Relaxed structures from a DFT study of interstitial H in amorphous In-Zn oxide (In:Zn = 1:3)

They can include metastable forms and reference structures, such as a clean host or a free molecule. Learned potentials proposed many of the starting structures, and made any amorphous part.

A periodic cell (HIn18O81Zn54, charge +1), relaxed in HSE06:
154
Lattice="12.3602 0 0 0 12.3602 0 0 0 12.3602" pbc="T T T"
O 10.814 9.824 0.125
O 4.983 6.938 0.347
O 1.032 7.965 0.347
Zn 0.777 9.848 0.38
Zn 3.523 1.475 0.555
H 10.092 9.293 0.586
O 2.779 4.931 0.726
O 11.497 3.277 0.933
In 1.182 3.57 0.869
O 6.82 4.286 0.869
O 1.516 1.422 1.01
Zn 8.804 3.925 1.015
Zn 11.495 7.114 1.042
O 3.819 11.85 1.023
O 6.545 0.843 1.052
Zn 4.116 8.547 1.31
O 8.82 8.509 1.312
Zn 1.962 6.561 1.363
O 10.482 12.246 1.36
Zn 8.46 0.303 1.498
O 9.689 5.578 1.46
Zn 5.983 5.881 1.748
Zn 6.249 2.634 1.799
Zn 10.928 1.697 1.93
O 4.353 2.371 1.933
O 8.966 2.203 1.959
O 0.259 5.709 2.015
Zn 2.1 12.061 1.954
Zn 11.132 10.533 2.184
O 0.846 10.603 2.193
In 5.48 11.913 2.35
Zn 3.616 4.042 2.373
Zn 11.044 4.58 2.405
In 7.249 9.208 2.437
O 11.493 8.43 2.523
O 5.205 9.728 2.488
Zn 8.962 6.889 2.57
O 2.835 7.769 2.633
O 7.575 11.312 2.606
O 1.794 3.652 2.937
O 7.017 7.098 2.873
Zn 1.087 8.687 2.914
O 4.801 5.203 3.288
O 11.878 1.726 3.647
O 2.34 0.263 3.783
Zn 1.458 1.984 3.783
O 6.61 2.367 3.813
Zn 1.156 5.299 3.783
O 10.25 10.67 3.93
In 8.601 2.613 4.003
O 10.071 3.971 4.011
Zn 3.917 6.705 4.169
Zn 11.062 0.089 4.37
O 9.481 7.105 4.49
In 10.826 8.73 4.535
Zn 8.364 11.234 4.453
O 5.226 12.067 4.464
Zn 5.643 3.953 4.595
O 7.265 9.35 4.578
Zn 1.516 10.968 4.573
O 9.302 0.818 4.713
O 0.536 9.114 4.793
In 5.172 9.856 4.871
Zn 3.638 0.865 5.082
Zn 11.622 3.039 5.125
O 12.155 4.903 5.09
O 2.218 6.277 5.079
In 7.226 7.232 5.07
O 7.105 5.104 5.162
Zn 10.299 5.503 5.204
O 3.046 9.858 5.177
O 5.122 7.699 5.371
Zn 2.028 8.129 5.581
O 0.138 11.956 5.578
In 6.383 1.119 5.731
O 4.635 2.55 5.666
O 1.729 2.577 5.762
O 7.599 11.717 6.219
O 7.877 2.483 6.507
O 10.222 9.251 6.507
Zn 0.681 5.634 6.586
Zn 9.454 1.199 6.662
Zn 11.627 10.61 6.702
O 2.892 0.11 6.764
In 0.908 1.044 6.862
O 11.333 2.219 6.895
In 3.197 3.569 6.932
In 7.892 4.767 6.993
O 9.926 5.045 7.091
O 12.054 7.166 7.121
O 5.065 9.941 7.073
O 7.93 7.032 7.152
Zn 8.916 10.511 7.235
Zn 10.107 7.354 7.326
Zn 4.835 7.92 7.333
In 3.02 10.384 7.274
O 4.264 5.312 7.391
O 10.281 11.927 7.449
O 2.736 8.081 7.539
O 0.909 10.255 7.668
Zn 6.381 11.166 7.782
O 5.874 0.72 7.86
O 1.597 4.733 7.99
Zn 0.762 8.32 8.104
Zn 10.643 3.576 8.174
Zn 3.986 0.563 8.364
Zn 2.861 6.26 8.378
Zn 7.198 2.159 8.471
O 3.398 2.421 8.695
O 7.017 4.183 8.732
O 7.722 10.026 8.678
O 9.344 1.954 8.901
Zn 5.448 5.366 8.877
O 0.68 0.752 8.956
In 10.898 0.532 9.146
O 5.536 7.369 9.126
In 7.648 7.868 9.108
O 9.81 7.773 9.213
O 3.096 11.262 9.262
In 0.98 11.005 9.624
O 11.276 4.537 9.793
Zn 0.944 4.799 9.852
Zn 1.97 1.971 9.994
O 0.704 8.841 9.994
O 11.186 10.958 10.077
Zn 4.686 2.638 10.211
Zn 10.034 5.945 10.255
O 2.428 6.206 10.309
O 6.642 2.159 10.474
In 11.028 8.857 10.507
O 5.053 4.504 10.632
Zn 7.453 10.587 10.574
O 8.093 6.133 10.671
O 5.69 11.373 10.743
Zn 8.741 1.668 10.795
O 3.555 1.219 11.035
In 7.157 4.29 11.018
O 1.035 3.268 11.084
Zn 2.118 7.971 11.057
Zn 5.373 8.13 11.105
O 7.253 8.715 11.089
O 11.154 1.198 11.152
Zn 11.11 3.247 11.321
In 3.722 11.218 11.309
O 8.454 12.165 11.355
Zn 6.373 0.556 11.549
O 9.065 3.418 11.495
Zn 3.861 5.606 11.644
O 10.592 7.197 11.695
O 3.687 9.094 11.694
O 1.384 11.35 11.666
Zn 10.295 11.683 11.825
Zn 0.41 0.695 12.034
Zn 8.532 7.478 12.069

A periodic cell (HIn18O81Zn54, charge +1), relaxed in r2SCAN:
154
Lattice="12.3602 0 0 0 12.3602 0 0 0 12.3602" pbc="T T T"
O 11.148 9.953 0.097
O 4.955 6.953 0.369
O 1.086 7.985 0.443
Zn 3.581 1.54 0.538
Zn 0.697 9.949 0.521
O 2.859 4.861 0.748
O 11.466 3.276 0.933
In 1.175 3.584 0.896
O 6.802 4.321 0.877
O 6.549 0.849 1.008
O 1.558 1.416 1.02
Zn 8.794 4.038 1.039
Zn 11.538 6.996 1.042
O 3.91 11.906 0.96
Zn 2.046 6.525 1.333
Zn 4.044 8.57 1.334
O 8.788 8.584 1.439
O 10.221 12.187 1.4
Zn 8.349 0.243 1.477
Zn 10.669 1.677 1.621
O 9.77 5.561 1.634
Zn 5.935 5.883 1.748
Zn 6.345 2.636 1.824
O 0.337 5.583 1.939
Zn 10.346 9.844 1.861
Zn 2.26 12.029 1.947
O 4.429 2.293 2.002
O 8.818 2.304 1.97
O 1.139 10.538 2.343
H 0.298 1.008 2.38
Zn 3.653 3.964 2.411
In 5.448 11.987 2.391
Zn 11.114 4.487 2.512
In 7.112 9.198 2.486
Zn 8.919 6.898 2.604
O 11.482 8.219 2.558
O 5.086 9.752 2.551
O 2.864 7.681 2.687
O 7.471 11.301 2.659
O 6.97 7.086 2.893
Zn 1.071 8.611 2.883
O 1.814 3.643 3
O 12.064 1.316 3.092
O 4.809 5.176 3.306
O 10.111 10.444 3.735
O 2.374 0.328 3.777
Zn 1.226 5.36 3.755
Zn 1.491 2.025 3.906
O 6.64 2.342 3.873
Zn 11.056 12.167 3.937
In 8.67 2.558 4.065
O 10.344 3.719 4.152
Zn 3.954 6.692 4.184
Zn 1.47 10.926 4.402
O 9.417 7.058 4.532
Zn 8.355 11.171 4.471
O 5.225 12.081 4.516
O 9.435 0.697 4.583
Zn 5.649 3.94 4.606
In 10.851 8.64 4.566
O 7.227 9.341 4.629
O 0.539 9.029 4.801
In 5.138 9.863 4.897
Zn 3.669 0.855 5.079
O 12.175 5.143 5.063
O 2.27 6.252 5.135
In 7.217 7.226 5.122
O 7.135 5.078 5.157
Zn 10.254 5.461 5.161
O 3.016 9.897 5.171
O 5.109 7.69 5.426
O 0.056 11.928 5.403
Zn 11.841 3.315 5.559
Zn 2.088 8.142 5.561
O 4.536 2.603 5.65
In 6.397 1.123 5.75
O 1.457 2.65 5.806
O 7.625 11.736 6.233
Zn 9.546 1.108 6.51
O 7.985 2.436 6.468
O 10.192 9.274 6.492
Zn 0.729 5.817 6.588
Zn 11.606 10.624 6.635
O 2.862 0.183 6.753
In 0.83 0.911 6.841
In 3.124 3.629 6.924
O 11.303 2.165 6.998
In 7.935 4.734 6.995
O 9.983 4.955 7.058
O 5.05 9.973 7.099
O 7.988 7.005 7.199
O 11.999 7.228 7.195
In 2.99 10.431 7.258
Zn 8.912 10.524 7.265
O 4.238 5.366 7.407
Zn 10.076 7.398 7.363
Zn 4.817 7.95 7.382
O 10.29 11.931 7.445
O 2.716 8.12 7.549
O 0.878 10.341 7.645
Zn 6.366 11.193 7.827
O 5.877 0.765 7.862
O 1.562 4.792 7.981
Zn 0.741 8.395 8.112
Zn 10.546 3.537 8.282
Zn 3.976 0.609 8.367
Zn 2.854 6.312 8.426
Zn 7.267 2.138 8.504
O 3.377 2.471 8.678
O 7.026 4.174 8.729
O 7.707 10.022 8.682
Zn 5.456 5.377 8.855
O 0.665 0.779 8.974
O 9.313 2.009 9.005
In 10.855 0.559 9.169
O 5.54 7.388 9.158
In 7.657 7.872 9.159
O 3.087 11.317 9.231
O 9.826 7.816 9.272
In 0.959 11.03 9.649
O 11.258 4.579 9.817
Zn 0.923 4.838 9.856
Zn 1.949 2.013 9.97
O 0.728 8.862 10.003
O 11.171 10.987 10.006
Zn 4.683 2.678 10.189
Zn 10.027 5.99 10.279
O 2.399 6.234 10.344
O 6.633 2.187 10.487
O 5.05 4.542 10.614
In 11.057 8.902 10.613
Zn 7.479 10.62 10.573
O 5.69 11.411 10.618
O 8.09 6.185 10.726
Zn 8.73 1.683 10.907
O 3.544 1.282 11.024
In 7.155 4.319 11.027
O 1.014 3.298 11.089
Zn 2.102 8.021 11.121
Zn 5.376 8.142 11.143
O 11.187 1.209 11.218
O 7.252 8.767 11.156
Zn 11.123 3.276 11.322
In 3.726 11.23 11.274
O 8.491 12.16 11.306
Zn 6.341 0.56 11.511
O 9.073 3.453 11.54
Zn 3.854 5.626 11.639
O 3.708 9.114 11.712
O 1.475 11.373 11.68
O 10.558 7.196 11.768
Zn 10.359 11.667 11.854
Zn 0.518 0.721 11.961
Zn 8.579 7.613 12.109

A periodic cell (HIn18O81Zn54, charge +1), relaxed in HSE06:
154
Lattice="12.3602 0 0 0 12.3602 0 0 0 12.3602" pbc="T T T"
O 11.134 9.968 0.086
O 4.952 6.949 0.366
O 1.082 7.995 0.44
Zn 3.577 1.525 0.544
Zn 0.682 9.958 0.518
O 2.832 4.864 0.734
O 11.474 3.276 0.93
In 1.171 3.577 0.893
O 6.802 4.32 0.867
O 6.542 0.836 1.031
O 1.551 1.42 1.024
Zn 8.784 4.038 1.031
Zn 11.538 7.008 1.041
O 3.909 11.898 0.972
Zn 2.024 6.524 1.332
Zn 4.038 8.559 1.332
O 8.766 8.581 1.443
O 10.212 12.202 1.388
Zn 8.345 0.245 1.503
Zn 10.663 1.686 1.636
O 9.756 5.562 1.634
Zn 6.342 2.632 1.829
Zn 5.938 5.881 1.754
O 0.326 5.595 1.95
Zn 10.326 9.844 1.852
O 4.43 2.327 1.976
O 8.815 2.311 1.981
Zn 2.259 12.035 1.957
O 1.141 10.541 2.338
H 0.297 1.018 2.383
Zn 3.641 3.982 2.394
In 5.454 11.952 2.384
Zn 11.106 4.493 2.5
In 7.109 9.179 2.506
Zn 8.929 6.903 2.618
O 11.467 8.235 2.554
O 5.095 9.738 2.551
O 2.853 7.676 2.68
O 7.467 11.277 2.655
O 6.977 7.078 2.907
Zn 1.064 8.621 2.878
O 1.804 3.649 2.987
O 12.066 1.32 3.094
O 4.805 5.171 3.309
O 10.11 10.454 3.732
O 2.379 0.338 3.781
Zn 1.212 5.354 3.767
Zn 1.502 2.035 3.903
O 6.657 2.354 3.89
Zn 11.057 12.176 3.956
In 8.678 2.555 4.067
O 10.329 3.729 4.146
Zn 3.948 6.685 4.187
Zn 1.472 10.93 4.401
O 9.431 7.07 4.544
Zn 8.351 11.168 4.463
O 5.237 12.074 4.504
O 9.439 0.711 4.591
Zn 5.652 3.944 4.617
In 10.847 8.658 4.552
O 7.209 9.332 4.635
O 0.527 9.031 4.796
In 5.127 9.853 4.893
Zn 3.679 0.836 5.086
O 12.17 5.129 5.075
O 2.257 6.269 5.13
In 7.215 7.227 5.131
O 7.121 5.096 5.191
Zn 10.253 5.461 5.171
O 3.015 9.901 5.177
O 5.11 7.692 5.424
O 0.066 11.935 5.412
Zn 11.83 3.305 5.556
Zn 2.076 8.151 5.566
In 6.403 1.126 5.744
O 4.537 2.594 5.656
O 1.468 2.643 5.808
O 7.637 11.742 6.221
Zn 9.545 1.11 6.523
O 7.976 2.429 6.475
O 10.204 9.287 6.477
Zn 0.724 5.813 6.593
Zn 11.621 10.63 6.642
O 2.857 0.173 6.757
In 0.838 0.917 6.837
In 3.131 3.609 6.934
O 11.318 2.157 7
In 7.938 4.748 7.006
O 9.971 4.927 7.052
O 5.035 9.979 7.082
O 7.999 7.013 7.203
O 12.006 7.222 7.225
In 2.987 10.433 7.259
Zn 8.928 10.531 7.277
O 4.235 5.334 7.418
Zn 10.087 7.446 7.373
Zn 4.81 7.963 7.379
O 10.302 11.932 7.452
O 2.718 8.113 7.552
O 0.89 10.334 7.654
O 5.879 0.752 7.843
Zn 6.377 11.182 7.777
O 1.565 4.779 7.978
Zn 0.756 8.393 8.127
Zn 10.55 3.532 8.284
Zn 3.981 0.598 8.362
Zn 2.856 6.293 8.421
Zn 7.265 2.14 8.489
O 3.391 2.459 8.676
O 7.033 4.175 8.724
O 7.699 10.017 8.667
Zn 5.465 5.378 8.855
O 0.674 0.772 8.962
O 9.335 1.99 8.992
O 5.552 7.387 9.144
In 10.877 0.553 9.165
In 7.66 7.871 9.156
O 3.089 11.304 9.235
O 9.823 7.843 9.284
In 0.967 11.029 9.647
O 11.257 4.58 9.824
Zn 0.923 4.832 9.855
Zn 1.964 2.012 9.964
O 0.722 8.873 10.013
O 11.187 10.989 9.998
Zn 4.694 2.674 10.193
Zn 10.034 6.004 10.282
O 2.403 6.237 10.343
O 6.643 2.183 10.48
O 5.065 4.538 10.614
In 11.063 8.915 10.616
Zn 7.456 10.617 10.552
O 8.092 6.177 10.714
O 5.679 11.407 10.665
Zn 8.733 1.684 10.877
O 3.553 1.283 11.027
In 7.161 4.317 11.022
O 1.02 3.288 11.088
Zn 2.1 8.023 11.12
Zn 5.379 8.141 11.141
O 7.256 8.759 11.136
O 11.192 1.202 11.206
Zn 11.121 3.268 11.321
In 3.722 11.227 11.281
O 8.477 12.161 11.286
Zn 6.363 0.56 11.523
O 9.067 3.448 11.536
Zn 3.856 5.611 11.637
O 3.71 9.116 11.709
O 1.477 11.377 11.671
O 10.557 7.217 11.764
Zn 10.337 11.679 11.846
Zn 0.519 0.718 11.964
Zn 8.581 7.619 12.098

A periodic cell (HIn18O81Zn54, charge -1), relaxed in r2SCAN:
154
Lattice="12.3602 0 0 0 12.3602 0 0 0 12.3602" pbc="T T T"
O 11.151 9.945 0.083
Zn 3.608 1.559 0.353
O 4.992 6.956 0.401
O 1.089 7.993 0.442
Zn 0.701 9.961 0.519
O 6.527 0.815 0.807
O 2.838 4.943 0.796
O 1.642 1.446 0.927
O 11.487 3.256 0.928
In 1.199 3.589 0.858
O 6.763 4.279 0.857
O 3.883 11.897 0.908
Zn 8.758 3.966 1.013
Zn 11.577 7.079 1.022
Zn 8.369 0.253 1.304
Zn 2.022 6.554 1.411
Zn 4.082 8.558 1.368
O 9.636 5.61 1.473
O 8.811 8.623 1.468
O 10.314 12.196 1.452
Zn 6.292 2.57 1.716
Zn 10.837 1.658 1.829
Zn 5.947 5.858 1.772
O 8.865 2.217 1.878
Zn 10.356 9.936 1.878
Zn 2.242 12.099 1.926
O 0.287 5.607 1.959
O 4.427 2.073 2.064
O 1.158 10.556 2.32
Zn 3.707 3.826 2.353
Zn 11.011 4.565 2.379
In 5.408 12.123 2.365
In 7.107 9.25 2.463
O 5.091 9.797 2.534
Zn 8.926 6.907 2.619
O 11.476 8.274 2.552
O 7.459 11.38 2.594
O 2.87 7.716 2.718
O 1.861 3.606 2.93
O 6.965 7.106 2.881
Zn 1.074 8.643 2.89
O 4.774 5.122 3.283
O 11.86 1.692 3.541
Zn 1.425 1.954 3.745
O 2.362 0.288 3.791
O 6.58 2.306 3.797
Zn 1.199 5.239 3.762
O 10.13 10.521 3.763
In 8.579 2.531 3.947
O 10.024 3.951 3.977
Zn 11.064 12.275 4.013
Zn 3.933 6.645 4.2
Zn 1.467 10.913 4.392
Zn 8.343 11.263 4.401
O 9.441 7.079 4.528
O 5.16 12.096 4.512
O 9.387 0.761 4.604
Zn 5.64 3.892 4.59
In 10.838 8.695 4.57
O 7.222 9.36 4.601
O 0.539 9.029 4.788
In 5.151 9.917 4.912
Zn 11.558 2.978 5.039
O 12.15 4.852 5.033
Zn 3.582 0.91 5.145
O 2.213 6.209 5.107
In 7.195 7.248 5.107
O 7.052 5.108 5.156
Zn 10.306 5.481 5.183
O 3.014 9.875 5.172
O 5.083 7.707 5.415
O 0.057 11.893 5.429
Zn 2.06 8.098 5.558
O 1.704 2.568 5.741
O 4.631 2.567 5.725
In 6.33 1.045 5.827
O 7.618 11.75 6.157
Zn 9.439 1.127 6.543
O 7.88 2.439 6.513
O 10.146 9.285 6.502
Zn 0.634 5.616 6.553
Zn 11.542 10.654 6.684
In 0.815 0.984 6.755
O 11.28 2.204 6.827
O 2.869 0.203 6.867
In 3.15 3.588 6.939
In 7.92 4.723 6.947
O 9.954 5.004 7.064
O 11.998 7.166 7.056
O 5.048 9.998 7.136
O 7.964 7.024 7.177
In 2.961 10.445 7.225
Zn 8.771 10.544 7.192
Zn 10.064 7.387 7.319
O 4.211 5.35 7.39
Zn 4.798 7.997 7.378
O 10.213 11.936 7.44
O 2.697 8.077 7.527
O 0.835 10.275 7.62
O 5.828 0.705 7.95
O 1.528 4.754 8.004
Zn 0.703 8.331 8.05
Zn 10.596 3.525 8.172
Zn 6.141 11.12 8.326
Zn 2.817 6.283 8.399
Zn 7.162 2.173 8.494
Zn 3.93 0.618 8.605
O 7.031 4.223 8.705
O 7.748 10.012 8.734
O 3.319 2.538 8.794
Zn 5.478 5.441 8.791
O 0.609 0.779 8.89
O 9.328 2.01 8.979
O 5.564 7.444 9.143
In 10.802 0.523 9.172
O 9.859 7.783 9.238
In 7.688 7.88 9.16
O 3.048 11.129 9.234
In 0.95 10.984 9.612
Zn 1.691 2.183 9.736
O 11.239 4.554 9.779
Zn 0.864 4.919 9.875
O 0.707 8.79 9.957
O 11.187 10.958 9.971
Zn 10.035 5.972 10.251
O 2.381 6.215 10.34
Zn 4.471 2.85 10.431
O 5.785 11.207 10.44
O 6.632 2.221 10.459
O 5.11 4.718 10.566
In 11.049 8.9 10.59
O 8.121 6.186 10.721
Zn 7.63 10.589 10.694
O 3.98 0.868 10.797
Zn 8.601 1.654 10.869
In 7.163 4.33 10.982
O 0.952 3.322 11.057
Zn 2.085 7.999 11.107
O 11.25 1.179 11.188
Zn 5.431 8.105 11.158
O 7.316 8.732 11.208
Zn 6.004 0.576 11.313
Zn 11.075 3.226 11.313
In 3.755 11.104 11.251
O 8.606 12.132 11.358
O 9.059 3.418 11.507
O 1.462 11.343 11.643
Zn 3.859 5.621 11.68
O 10.602 7.188 11.74
O 3.721 9.039 11.715
Zn 10.471 11.709 11.89
Zn 0.553 0.7 11.962
H 3.703 3.084 11.961
Zn 8.634 7.555 12.166

A periodic cell (HIn18O81Zn54, charge -1), relaxed in HSE06:
154
Lattice="12.3602 0 0 0 12.3602 0 0 0 12.3602" pbc="T T T"
O 11.144 9.957 0.069
Zn 3.612 1.552 0.357
O 4.988 6.952 0.399
O 1.09 8.004 0.437
Zn 0.692 9.97 0.519
O 6.519 0.8 0.823
In 1.207 3.571 0.848
O 2.813 4.943 0.788
O 1.641 1.443 0.921
O 11.504 3.258 0.925
O 6.763 4.275 0.851
O 3.893 11.875 0.919
Zn 8.75 3.971 1
Zn 11.58 7.102 1.024
Zn 8.368 0.249 1.304
Zn 2.001 6.552 1.41
Zn 4.078 8.553 1.367
O 10.31 12.199 1.441
O 9.628 5.61 1.478
O 8.794 8.623 1.476
Zn 6.287 2.562 1.72
Zn 10.839 1.66 1.829
Zn 5.949 5.856 1.777
O 8.869 2.219 1.87
Zn 10.341 9.949 1.869
Zn 2.252 12.106 1.932
O 4.422 2.104 2.047
O 0.275 5.637 1.981
Zn 3.689 3.843 2.348
O 1.166 10.561 2.317
Zn 11.013 4.571 2.365
In 5.421 12.077 2.355
O 11.466 8.306 2.546
In 7.109 9.232 2.49
O 5.107 9.781 2.536
Zn 8.931 6.909 2.631
O 7.462 11.358 2.588
O 2.862 7.712 2.711
O 1.842 3.61 2.917
O 6.972 7.099 2.899
Zn 1.072 8.655 2.889
O 4.773 5.117 3.289
O 11.855 1.694 3.545
O 2.361 0.3 3.792
Zn 1.419 1.965 3.753
O 6.6 2.318 3.808
Zn 1.183 5.235 3.772
O 10.127 10.534 3.767
In 8.59 2.525 3.923
O 10.014 3.953 3.97
Zn 11.063 12.285 4.041
Zn 3.928 6.64 4.202
Zn 1.474 10.918 4.39
Zn 8.342 11.273 4.393
O 9.457 7.091 4.536
O 5.175 12.088 4.497
O 9.387 0.782 4.617
Zn 5.652 3.893 4.598
In 10.834 8.714 4.555
O 7.204 9.35 4.613
O 0.53 9.027 4.786
In 5.146 9.913 4.92
Zn 11.531 2.977 5.04
O 12.142 4.841 5.043
Zn 3.592 0.899 5.144
O 2.204 6.219 5.104
In 7.191 7.248 5.12
O 7.042 5.124 5.19
Zn 10.3 5.476 5.187
O 3.016 9.877 5.181
O 5.083 7.709 5.419
O 0.069 11.896 5.438
Zn 2.051 8.103 5.564
O 4.642 2.554 5.731
In 6.337 1.042 5.824
O 1.729 2.56 5.753
O 7.623 11.757 6.146
O 7.858 2.43 6.542
O 10.158 9.294 6.486
Zn 9.433 1.135 6.56
Zn 0.631 5.609 6.558
In 0.821 0.988 6.747
Zn 11.553 10.658 6.692
O 11.294 2.196 6.828
O 2.861 0.193 6.862
In 3.165 3.565 6.948
In 7.92 4.727 6.959
O 9.94 4.977 7.056
O 12.003 7.153 7.093
O 5.03 10.004 7.132
O 7.974 7.031 7.182
In 2.956 10.452 7.225
Zn 8.778 10.552 7.192
Zn 10.072 7.425 7.327
O 4.21 5.315 7.407
Zn 4.789 8.01 7.38
O 10.218 11.936 7.443
O 2.698 8.066 7.531
O 0.847 10.272 7.628
O 5.819 0.691 7.937
O 1.53 4.733 8.005
Zn 0.717 8.331 8.062
Zn 10.595 3.521 8.175
Zn 6.134 11.11 8.326
Zn 2.815 6.261 8.392
Zn 7.128 2.18 8.484
Zn 3.928 0.61 8.601
O 7.033 4.229 8.705
O 7.743 10.005 8.721
O 3.32 2.52 8.795
Zn 5.483 5.445 8.802
O 0.615 0.776 8.875
O 9.365 1.993 8.974
O 5.576 7.442 9.134
In 10.827 0.515 9.163
In 7.692 7.879 9.159
O 3.05 11.134 9.235
O 9.857 7.806 9.25
In 0.959 10.98 9.611
Zn 1.674 2.205 9.71
O 11.237 4.562 9.783
Zn 0.859 4.929 9.875
O 0.704 8.8 9.965
O 11.203 10.958 9.959
Zn 10.036 5.986 10.256
O 2.383 6.22 10.338
Zn 4.468 2.844 10.433
O 5.783 11.198 10.439
O 6.644 2.216 10.451
O 5.122 4.707 10.573
In 11.058 8.908 10.591
O 8.119 6.178 10.713
Zn 7.626 10.584 10.677
O 4.01 0.858 10.821
Zn 8.611 1.657 10.836
In 7.168 4.326 10.977
O 0.943 3.323 11.051
Zn 2.09 8.004 11.106
O 11.26 1.169 11.177
Zn 5.438 8.103 11.159
O 7.325 8.724 11.193
Zn 6.019 0.569 11.317
Zn 11.077 3.221 11.311
In 3.762 11.106 11.251
O 8.592 12.134 11.353
O 9.058 3.419 11.499
O 1.469 11.34 11.631
Zn 3.857 5.605 11.68
O 10.6 7.208 11.739
O 3.732 9.047 11.708
H 3.628 3.096 11.926
Zn 10.456 11.718 11.878
Zn 0.563 0.691 11.954
Zn 8.638 7.561 12.161

A periodic cell (HIn18O81Zn54, charge -1), relaxed in r2SCAN:
154
Lattice="12.3602 0 0 0 12.3602 0 0 0 12.3602" pbc="T T T"
O 11.174 9.954 0.064
O 4.993 6.944 0.371
O 1.083 7.969 0.434
Zn 3.715 1.553 0.46
Zn 0.699 9.956 0.547
O 2.865 4.882 0.735
O 1.799 1.577 0.854
O 11.487 3.184 0.949
In 1.184 3.593 0.854
O 6.855 4.301 0.877
O 6.506 0.848 0.968
Zn 8.861 3.929 1.016
Zn 11.539 7.058 1.041
O 3.873 11.91 0.967
Zn 2.021 6.511 1.34
Zn 4.027 8.563 1.345
H 12.243 0.179 1.407
O 10.013 12.005 1.389
Zn 8.268 0.281 1.504
O 9.717 5.586 1.506
O 8.797 8.625 1.458
Zn 10.95 1.422 1.777
Zn 6.335 2.643 1.789
Zn 5.966 5.871 1.75
O 8.98 2.188 1.903
O 0.292 5.603 1.946
Zn 10.304 9.994 1.862
Zn 2.122 12.171 1.867
O 4.459 2.291 2.003
O 1.325 10.462 2.325
Zn 3.644 3.948 2.396
Zn 11.053 4.479 2.406
In 5.367 12.012 2.411
O 11.459 8.308 2.534
In 7.105 9.215 2.487
Zn 8.948 6.888 2.6
O 5.073 9.736 2.556
O 2.867 7.645 2.687
O 7.385 11.336 2.716
O 6.992 7.087 2.884
Zn 1.074 8.591 2.891
O 1.82 3.638 2.959
O 4.814 5.162 3.287
O 11.808 1.693 3.612
O 2.372 0.325 3.733
Zn 1.387 1.965 3.744
O 6.647 2.331 3.822
Zn 1.184 5.294 3.759
O 10.131 10.546 3.82
In 8.667 2.514 3.951
O 10.054 3.969 4.025
Zn 3.931 6.664 4.182
Zn 11.049 12.291 4.166
Zn 1.512 10.92 4.352
O 9.438 7.094 4.524
Zn 8.325 11.192 4.489
O 5.163 12.096 4.538
Zn 5.666 3.926 4.584
In 10.837 8.702 4.554
O 7.218 9.337 4.63
O 9.32 0.715 4.698
O 0.534 9.013 4.79
In 5.123 9.867 4.896
Zn 3.588 0.939 5.088
Zn 11.626 3.026 5.085
O 12.154 4.91 5.05
O 2.229 6.217 5.117
In 7.211 7.23 5.113
O 7.081 5.105 5.179
Zn 10.301 5.508 5.201
O 3.007 9.858 5.171
O 5.093 7.679 5.41
O 0.131 11.895 5.455
Zn 2.049 8.101 5.573
O 1.696 2.577 5.737
O 4.633 2.587 5.672
In 6.372 1.11 5.759
O 7.562 11.698 6.258
O 7.902 2.461 6.527
O 10.212 9.267 6.524
Zn 9.505 1.209 6.611
Zn 0.669 5.648 6.557
Zn 11.624 10.628 6.674
O 2.881 0.152 6.766
In 0.867 0.998 6.806
O 11.329 2.231 6.861
In 3.157 3.609 6.912
In 7.924 4.734 6.986
O 9.961 5.033 7.088
O 12.031 7.165 7.118
O 5.04 9.947 7.1
O 7.965 7.016 7.188
In 2.977 10.417 7.246
Zn 8.912 10.534 7.25
O 4.253 5.352 7.409
Zn 10.099 7.367 7.351
Zn 4.818 7.936 7.372
O 10.284 11.955 7.417
O 2.721 8.088 7.535
O 0.881 10.274 7.664
Zn 6.342 11.171 7.844
O 5.862 0.741 7.899
O 1.577 4.778 7.983
Zn 0.732 8.332 8.097
Zn 10.658 3.571 8.188
Zn 3.957 0.592 8.397
Zn 2.847 6.297 8.402
Zn 7.253 2.151 8.493
O 3.367 2.471 8.681
O 7.031 4.205 8.743
O 7.711 9.99 8.662
O 0.684 0.778 8.932
O 9.375 2.019 8.91
Zn 5.459 5.391 8.869
In 10.89 0.539 9.161
O 5.549 7.392 9.163
In 7.678 7.851 9.155
O 3.099 11.269 9.234
O 9.851 7.787 9.255
In 0.973 11.019 9.648
O 11.273 4.567 9.795
Zn 0.936 4.844 9.84
Zn 1.955 1.966 10.033
O 0.737 8.818 9.982
O 11.185 10.955 9.954
Zn 4.714 2.684 10.132
Zn 10.041 5.962 10.284
O 2.428 6.235 10.334
O 6.667 2.188 10.464
Zn 7.503 10.592 10.546
O 5.069 4.536 10.628
In 11.073 8.896 10.597
O 8.107 6.186 10.729
O 5.705 11.346 10.651
Zn 8.797 1.692 10.831
O 3.65 1.229 10.946
O 1.015 3.326 11.046
In 7.182 4.318 11.024
Zn 2.108 8.016 11.12
O 11.188 1.173 11.186
Zn 5.402 8.147 11.155
O 7.287 8.749 11.158
O 8.507 12.168 11.15
Zn 11.179 3.217 11.312
In 3.729 11.217 11.293
Zn 6.387 0.539 11.452
O 9.107 3.453 11.487
Zn 3.872 5.639 11.638
O 3.721 9.087 11.721
O 1.503 11.342 11.661
O 10.572 7.199 11.751
Zn 10.329 11.666 11.835
Zn 8.612 7.603 12.137
Zn 0.415 0.587 12.251
